Relaxed structures: Na2CdSTe

Films of Na2CdSTe with (11-20) faces were cut to different thicknesses. Each has the bulk's composition, and bare surfaces. Indices refer to the conventional cell of the ordered crystal (P3m1). The in-plane lattice was held at the bulk's, and all atoms relaxed.

The (11-20) surface of Na2CdSTe (P3m1), 4.6 Å film, relaxed in HSE06:
10
Lattice="7.25 0 0 0 7.9681 0 0 0 15.2813" pbc="T T F"
Na 7.163 4.286 5.974
Te 3.204 4.167 6.156
Na 5.273 1.002 6.907
S 6.835 6.737 7.036
Cd 1.98 6.383 7.371
Cd 1.98 2.399 7.91
S 6.835 2.753 8.246
Na 5.273 4.986 8.374
Te 3.204 0.183 9.126
Na 7.163 0.302 9.307

The (11-20) surface of Na2CdSTe (P3m1), 4.6 Å film, relaxed in PBEsol:
10
Lattice="7.1387 0 0 0 7.9027 0 0 0 15.2813" pbc="T T F"
Na 7.035 4.237 5.983
Te 3.187 4.105 6.163
Na 5.17 1.039 6.878
S 6.728 6.699 7.003
Cd 1.959 6.311 7.369
Cd 1.959 2.359 7.912
S 6.728 2.748 8.279
Na 5.17 4.991 8.403
Te 3.187 0.153 9.118
Na 7.035 0.285 9.298

The (11-20) surface of Na2CdSTe (P3m1), 4.6 Å film, relaxed in r2SCAN:
10
Lattice="7.2145 0 0 0 7.9563 0 0 0 15.2813" pbc="T T F"
Na 7.113 4.278 5.973
Te 3.208 4.128 6.149
Na 5.233 1.036 6.896
S 6.804 6.748 7.012
Cd 1.976 6.351 7.365
Cd 1.976 2.373 7.916
S 6.804 2.77 8.269
Na 5.233 5.015 8.386
Te 3.208 0.15 9.133
Na 7.113 0.3 9.309

The (11-20) surface of Na2CdSTe (P3m1), 6.8 Å film, relaxed in HSE06:
15
Lattice="7.25 0 0 0 7.9681 0 0 0 17.5626" pbc="T T F"
Te 3.139 3.871 6.329
Na 7.003 4.111 6.289
S 6.849 6.774 6.551
Na 5.309 1.151 6.808
Cd 1.977 6.311 6.854
Te 3.22 0.07 8.781
Na 0.174 0.174 8.781
S 6.76 2.79 8.781
Cd 2.084 2.906 8.781
Na 5.321 5.4 8.781
Cd 1.977 6.311 10.709
Na 5.309 1.151 10.754
S 6.849 6.774 11.012
Te 3.139 3.871 11.233
Na 7.003 4.111 11.274

The (11-20) surface of Na2CdSTe (P3m1), 6.8 Å film, relaxed in PBEsol:
15
Lattice="7.1387 0 0 0 7.9027 0 0 0 17.5626" pbc="T T F"
Na 6.915 4.064 6.288
Te 3.123 3.841 6.355
S 6.732 6.717 6.546
Na 5.213 1.159 6.772
Cd 1.947 6.253 6.908
Te 3.189 0.092 8.781
Na 0.143 0.171 8.781
S 6.642 2.775 8.781
Cd 2.053 2.878 8.781
Na 5.214 5.335 8.781
Cd 1.947 6.253 10.654
Na 5.213 1.159 10.79
S 6.732 6.717 11.017
Te 3.123 3.841 11.208
Na 6.915 4.064 11.275

The (11-20) surface of Na2CdSTe (P3m1), 6.8 Å film, relaxed in r2SCAN:
15
Lattice="7.2145 0 0 0 7.9563 0 0 0 17.5626" pbc="T T F"
Te 3.146 3.858 6.324
Na 6.962 4.101 6.275
S 6.807 6.767 6.557
Na 5.269 1.161 6.794
Cd 1.965 6.286 6.875
Te 3.218 0.066 8.781
Na 0.176 0.187 8.781
S 6.724 2.797 8.781
Cd 2.082 2.906 8.781
Na 5.293 5.393 8.781
Cd 1.965 6.286 10.688
Na 5.269 1.161 10.769
S 6.807 6.767 11.005
Te 3.146 3.858 11.239
Na 6.962 4.101 11.287

The (11-20) surface of Na2CdSTe (P3m1), 9.1 Å film, relaxed in HSE06:
20
Lattice="7.25 0 0 0 7.9681 0 0 0 19.8438" pbc="T T F"
Na 7.148 4.153 6.016
Te 3.167 4.021 6.141
S 6.83 6.737 6.728
Na 5.31 1.082 6.842
Cd 1.958 6.346 7.106
Cd 2.084 2.707 8.385
S 6.818 2.768 8.418
Na 5.172 5.19 8.356
Te 3.204 0.085 8.973
Na 7.22 0.112 9.094
Na 7.22 4.096 10.749
Te 3.204 4.069 10.871
S 6.818 6.752 11.426
Na 5.172 1.206 11.488
Cd 2.084 6.691 11.458
Cd 1.958 2.362 12.738
Na 5.31 5.066 13.001
S 6.83 2.753 13.116
Te 3.167 0.037 13.703
Na 7.148 0.169 13.828

The (11-20) surface of Na2CdSTe (P3m1), 9.1 Å film, relaxed in PBEsol:
20
Lattice="7.1387 0 0 0 7.9027 0 0 0 19.8438" pbc="T T F"
Na 7.025 4.107 6.034
Te 3.147 3.965 6.18
S 6.727 6.69 6.723
Na 5.189 1.095 6.829
Cd 1.937 6.266 7.158
Cd 2.053 2.685 8.418
S 6.689 2.747 8.44
Na 5.103 5.183 8.405
Te 3.177 0.075 9
Na 7.112 0.114 9.086
Te 3.177 4.027 10.844
Na 7.112 4.066 10.758
Na 5.103 1.232 11.439
Cd 2.053 6.636 11.426
S 6.689 6.698 11.403
Cd 1.937 2.315 12.686
Na 5.189 5.046 13.015
S 6.727 2.739 13.121
Te 3.147 0.014 13.663
Na 7.025 0.155 13.81

The (11-20) surface of Na2CdSTe (P3m1), 9.1 Å film, relaxed in r2SCAN:
20
Lattice="7.2145 0 0 0 7.9563 0 0 0 19.8438" pbc="T T F"
Na 7.085 4.144 6.019
Te 3.173 3.994 6.142
S 6.795 6.733 6.731
Na 5.261 1.096 6.834
Cd 1.952 6.309 7.12
Cd 2.076 2.704 8.395
S 6.772 2.769 8.436
Na 5.15 5.208 8.399
Te 3.204 0.073 8.977
Na 7.201 0.121 9.084
Na 7.201 4.099 10.76
Te 3.204 4.052 10.866
Na 5.15 1.229 11.444
Cd 2.076 6.683 11.449
S 6.772 6.747 11.408
Cd 1.952 2.331 12.723
Na 5.261 5.074 13.01
S 6.795 2.755 13.113
Te 3.173 0.016 13.702
Na 7.085 0.165 13.825

The (11-20) surface of Na2CdSTe (P3m1), 11.4 Å film, relaxed in HSE06:
25
Lattice="7.25 0 0 0 7.9681 0 0 0 22.1251" pbc="T T F"
Na 7.053 4.094 6.175
Te 3.166 3.926 6.283
S 6.821 6.734 6.588
Na 5.298 1.11 6.804
Cd 1.953 6.325 6.937
S 6.753 2.743 8.636
Cd 2.05 2.795 8.61
Na 5.312 5.337 8.641
Te 3.203 0.069 8.817
Na 0.07 0.11 8.871
Na 5.224 1.338 11.063
Te 3.157 3.95 11.063
Na 7.193 3.969 11.063
Cd 2.063 6.579 11.063
S 6.782 6.655 11.063
Na 0.07 0.11 13.254
Te 3.203 0.069 13.309
S 6.753 2.743 13.489
Cd 2.05 2.795 13.515
Na 5.312 5.337 13.484
Cd 1.953 6.325 15.188
Na 5.298 1.11 15.321
S 6.821 6.734 15.538
Te 3.166 3.926 15.842
Na 7.053 4.094 15.95

The (11-20) surface of Na2CdSTe (P3m1), 11.4 Å film, relaxed in PBEsol:
25
Lattice="7.1387 0 0 0 7.9027 0 0 0 22.1251" pbc="T T F"
Na 6.971 4.045 6.193
Te 3.146 3.888 6.336
S 6.711 6.677 6.595
Na 5.187 1.114 6.791
Cd 1.929 6.264 7.011
Cd 2.021 2.769 8.646
S 6.628 2.726 8.651
Na 5.213 5.29 8.654
Na 0.057 0.109 8.878
Te 3.175 0.074 8.858
Na 5.168 1.349 11.063
Te 3.134 3.923 11.063
Na 7.088 3.94 11.063
Cd 2.014 6.523 11.063
S 6.638 6.601 11.063
Na 0.057 0.109 13.247
Te 3.175 0.074 13.267
S 6.628 2.726 13.475
Cd 2.021 2.769 13.479
Na 5.213 5.29 13.471
Cd 1.929 6.264 15.114
Na 5.187 1.114 15.334
S 6.711 6.677 15.53
Te 3.146 3.888 15.789
Na 6.971 4.045 15.932

The (11-20) surface of Na2CdSTe (P3m1), 11.4 Å film, relaxed in r2SCAN:
25
Lattice="7.2145 0 0 0 7.9563 0 0 0 22.1251" pbc="T T F"
Na 7.007 4.084 6.172
Te 3.167 3.908 6.279
S 6.78 6.725 6.598
Na 5.254 1.119 6.792
Cd 1.944 6.298 6.959
S 6.712 2.745 8.644
Cd 2.045 2.792 8.612
Na 5.279 5.334 8.663
Te 3.201 0.064 8.825
Na 0.075 0.116 8.873
Na 5.206 1.347 11.063
Te 3.163 3.947 11.063
Na 7.173 3.965 11.063
Cd 2.047 6.569 11.063
S 6.73 6.647 11.063
Na 0.075 0.116 13.252
Te 3.201 0.064 13.301
S 6.712 2.745 13.481
Cd 2.045 2.792 13.513
Na 5.279 5.334 13.462
Cd 1.944 6.298 15.166
Na 5.254 1.119 15.333
S 6.78 6.725 15.527
Te 3.167 3.908 15.846
Na 7.007 4.084 15.953
